Relaxed surfaces of Sc2GeO5 (C2/c)

Miller indices refer to the conventional cell with roughly a = 13.9 Å, b = 6.5 Å, c = 10.2 Å, beta = 121.0°. A slab's termination, or an adsorbate's site, needn't be the most stable one. Unless it was free, the lattice is the bulk crystal's, which may come from another functional.

A (10-1) slab (12 Ge, 60 O and 24 Sc atoms), relaxed in r2SCAN:
96
Lattice="6.5336 0 0 0 12.4239 0 0 0 29.5433" pbc="T T F"
O 5.087 2.115 7.578
O 4.713 8.327 7.578
O 5.792 4.996 7.664
O 4.009 11.208 7.664
Sc 5.238 0.235 8.153
Sc 4.562 6.447 8.153
Ge 5.707 3.463 8.476
Ge 4.093 9.675 8.476
O 2.709 5.821 8.59
O 0.558 12.033 8.59
O 0.671 2.978 9.272
O 2.596 9.19 9.272
Sc 2.507 3.96 9.491
Sc 0.759 10.172 9.491
O 4.587 3.872 9.829
O 5.213 10.083 9.829
O 2.723 1.817 10.005
O 0.544 8.029 10.005
O 5.35 0.83 10.158
Sc 0.879 0.893 10.182
O 4.451 7.042 10.158
Sc 2.388 7.105 10.182
Ge 3.963 1.323 11.111
O 2.502 5.039 11.111
Ge 5.837 7.535 11.111
O 0.765 11.251 11.111
Sc 4.907 4.486 11.81
Sc 4.893 10.698 11.81
O 6.316 6.029 11.853
O 3.484 12.241 11.853
O 1.07 1.149 12.324
O 4.334 2.513 12.317
O 2.197 7.361 12.324
O 5.466 8.725 12.317
O 0.221 3.843 12.798
O 3.046 10.055 12.798
Sc 1.629 5.397 12.857
Sc 1.638 11.609 12.857
Ge 0.665 2.328 13.54
O 3.879 4.804 13.495
Ge 2.602 8.54 13.54
O 5.921 11.016 13.495
Sc 4.039 2.706 14.389
Sc 5.762 8.918 14.389
O 5.95 1.828 14.633
O 1.98 2.736 14.627
O 3.851 8.04 14.633
O 1.286 8.948 14.627
O 3.851 0.623 14.91
O 1.98 5.927 14.916
O 5.95 6.835 14.91
O 1.286 12.139 14.916
Sc 4.039 5.957 15.154
Sc 5.762 12.169 15.154
Ge 2.602 0.123 16.004
O 3.879 3.859 16.049
Ge 0.665 6.335 16.004
O 5.921 10.071 16.049
Sc 1.629 3.266 16.687
O 0.221 4.82 16.745
Sc 1.638 9.478 16.687
O 3.046 11.032 16.745
O 2.197 1.302 17.219
O 4.334 6.15 17.227
O 1.07 7.514 17.219
O 5.466 12.361 17.227
O 6.316 2.634 17.691
Sc 4.907 4.177 17.733
O 3.484 8.846 17.691
Sc 4.893 10.389 17.733
Ge 5.837 1.128 18.432
O 2.502 3.624 18.432
Ge 3.963 7.34 18.432
O 0.765 9.836 18.432
Sc 2.388 1.558 19.362
O 4.451 1.621 19.385
Sc 0.879 7.77 19.362
O 5.35 7.833 19.385
O 0.544 0.634 19.538
O 2.723 6.846 19.538
O 4.587 4.791 19.714
O 5.213 11.003 19.714
Sc 2.507 4.703 20.052
Sc 0.759 10.915 20.052
O 0.671 5.685 20.271
O 2.596 11.897 20.271
O 2.709 2.842 20.954
O 0.558 9.054 20.954
Ge 5.707 5.2 21.067
Ge 4.093 11.412 21.067
Sc 4.562 2.216 21.391
Sc 5.238 8.428 21.391
O 5.792 3.667 21.88
O 4.009 9.879 21.88
O 4.713 0.336 21.965
O 5.087 6.548 21.965

A (110) slab (8 Ge, 40 O and 16 Sc atoms), relaxed in r2SCAN with the first 22 atoms held:
64
Lattice="7.7064 0 0 -3.0568 9.0108 0 0 0 25.9208" pbc="T T F"
Sc 3.63 1.678 11.239
Ge 0.653 0.04 11.326
O 3.289 5.7 11.278
Sc -0.642 3.17 11.569
Sc -0.511 6.394 11.786
O 1.278 7.57 11.957
O 0.703 4.712 12.177
O 0.465 1.453 12.314
O -2.074 7.667 12.333
Ge 2.412 4.838 12.499
O 3.117 3.26 12.729
O 3.987 1.028 13.192
Ge 1.636 8.46 13.421
O 6.639 2.835 13.607
O -1.585 5.631 13.588
O 3.344 8.586 13.744
O 2.77 5.729 13.964
Sc 4.558 6.905 14.135
Sc 0.039 1.118 14.352
Ge -1.255 4.247 14.595
O 0.758 7.598 14.643
Sc 3.474 2.609 14.681
O 6.777 0.268 7.641
O 2.103 1.372 7.921
O 0.924 4.215 8.025
O -1.63 7.339 8.094
O 5.589 3.796 8.35
Ge 4.437 7.891 8.351
Sc -0.626 5.272 8.621
O 3.552 6.414 8.731
Sc -0.187 8.741 8.747
Ge 1.518 2.764 8.768
Sc 5.999 1.78 8.88
O 4.609 0.365 9.549
O 0.462 6.777 9.588
O 0.077 2.347 9.774
Sc 4.375 4.522 9.793
O 2.829 3.151 9.914
O 4.116 8.548 10.144
Sc 2.28 7.287 10.197
O 2.19 0.293 10.538
O -1.412 5.086 10.551
O 5.316 2.621 10.777
O 1.788 1.666 15.144
O 4.914 3.995 15.382
O -2.248 8.213 15.37
Sc 1.767 6.011 15.724
O -0.068 4.75 15.777
O 4.275 1.136 16.007
O 7.027 1.94 16.147
Sc -0.327 8.776 16.128
O 3.585 6.521 16.333
O 2.495 3.922 16.372
Sc 1.105 2.507 17.041
Ge 5.586 1.524 17.153
Sc 4.234 4.557 17.173
O 0.496 6.884 17.19
Sc 4.673 8.026 17.3
O 1.515 0.491 17.571
Ge -0.39 5.408 17.57
O 5.677 5.959 17.827
O 6.18 0.072 17.896
O 5.001 2.915 18
O 0.327 4.019 18.28

A (001) slab (8 Ge, 40 O and 16 Sc atoms), relaxed in r2SCAN:
64
Lattice="6.5336 0 0 -3.2668 6.9797 0 0 0 34.4821" pbc="T T F"
O 5.683 1.161 8.244
Ge 0.548 0.872 9.254
O 1.963 1.95 9.312
O -2.105 6.239 9.463
Sc 4.255 1.637 9.59
O 3.834 3.421 10.236
O -0.351 1.418 10.715
Sc 1.806 3.485 10.744
Sc -1.963 5.083 11.029
O 3.833 0.437 11.229
O -0.151 4.101 11.699
O 2.552 5.126 11.739
Sc 5.747 0.156 12.236
O -1.994 6.812 12.347
Ge 2.665 0.868 12.446
O 2.196 2.551 12.464
Ge -0.579 3.466 13.3
O 5.502 1.79 13.48
Sc 2.514 4.254 13.789
O -1.954 4.454 13.76
O 3.253 0.363 13.992
O 2.672 6.204 14.263
O 0.607 3.849 14.516
Sc -1.632 6.308 14.918
Sc 4.997 0.685 15.244
O 2.737 3.134 15.569
O 0.729 0.757 15.997
O 0.23 6.567 16.203
O 5.326 2.505 16.333
Sc 0.843 2.724 16.409
Ge 3.972 3.548 16.716
O -2.145 5.233 16.681
O 1.122 4.314 17.802
Ge 0.705 5.999 17.766
O 5.326 0.062 18.149
Sc -2.423 6.823 18.073
O 3.497 2.979 18.28
O 0.729 1.81 18.485
O -0.53 6.412 18.913
Sc 4.997 1.882 19.238
Sc 1.635 3.239 19.564
O -2.66 5.697 19.966
O -0.594 3.342 20.219
O 3.253 2.204 20.49
O 1.312 5.092 20.722
Sc -0.752 5.292 20.693
O 5.502 0.777 21.002
Ge 2.688 6.081 21.182
O 2.196 0.016 22.018
Ge 2.665 1.698 22.036
O 1.273 2.735 22.135
Sc -0.786 2.411 22.246
O -0.715 4.421 22.743
O 3.116 5.446 22.783
O 3.833 2.13 23.253
Sc 1.304 4.463 23.453
Sc -1.461 6.061 23.738
O -0.351 1.149 23.767
O 0.567 6.126 24.246
Sc 4.255 0.93 24.892
O 1.162 3.307 25.019
O 1.963 0.616 25.17
Ge 0.548 1.695 25.228
O 5.683 1.406 26.239

A (11-1) slab (8 Ge, 40 O and 16 Sc atoms), relaxed in r2SCAN with the first 24 atoms held:
64
Lattice="7.7064 0 0 -0.2871 9.5109 0 0 0 25.5208" pbc="T T F"
O 2.586 8.648 10.914
Sc 7.328 1.922 11.131
Sc 3.343 6.687 11.108
O 5.031 7.725 11.231
Ge 4.405 3.593 11.501
Sc 4.473 0.215 11.827
O 6.114 3.499 11.834
O 0.178 5.859 11.828
O 3.528 2.168 11.954
O 3.7 4.989 12.271
Sc 6.778 7.677 12.27
O 6.34 0.268 12.63
O 0.476 2.26 12.89
O 2.829 7.049 13.249
Sc 7.458 4.361 13.25
O 3.289 0.359 13.567
Sc 2.344 2.313 13.693
O 6.352 6.18 13.693
O 0.416 8.54 13.686
Ge 2.124 8.445 14.02
O 1.499 4.313 14.29
Sc 7.195 0.606 14.39
Sc 3.187 5.351 14.413
O 3.944 3.39 14.607
O 2.975 4.481 7.608
O 5.813 2.821 7.923
Sc 2.498 6.452 8.012
O 5.534 9.261 8.003
O 1.558 8.209 8.198
Sc 4.947 4.554 8.299
O 3.437 1.397 8.394
Ge 5.177 1.294 8.514
Sc 2.318 2.878 8.941
O 4.23 6.6 8.867
O 6.685 5.751 9.078
Sc 5.856 7.791 9.253
Ge 1.301 9.008 9.72
O 1.135 1.189 9.816
O 3.97 3.809 9.841
O 1.852 5.981 9.801
O 0.611 3.577 10.079
Ge 0.278 5.287 10.179
O 5.558 1.176 10.276
O -0.184 8.246 10.409
O 6.714 3.792 15.112
O 1.259 1.352 15.245
Ge 6.252 6.751 15.342
O 5.919 8.462 15.442
O 5.682 1.339 15.705
O 4.677 6.057 15.72
O 2.56 8.23 15.68
Ge 5.229 3.03 15.801
Sc 0.673 4.247 16.268
O -0.156 6.288 16.443
Sc 4.212 9.161 16.58
O 2.3 5.438 16.654
Ge 1.64 1.233 17.007
O 3.379 1.131 17.127
Sc 1.582 7.484 17.221
O 4.971 3.83 17.323
O 0.996 2.777 17.518
Sc 4.031 5.587 17.509
O 0.717 9.217 17.598
O 3.555 7.557 17.913
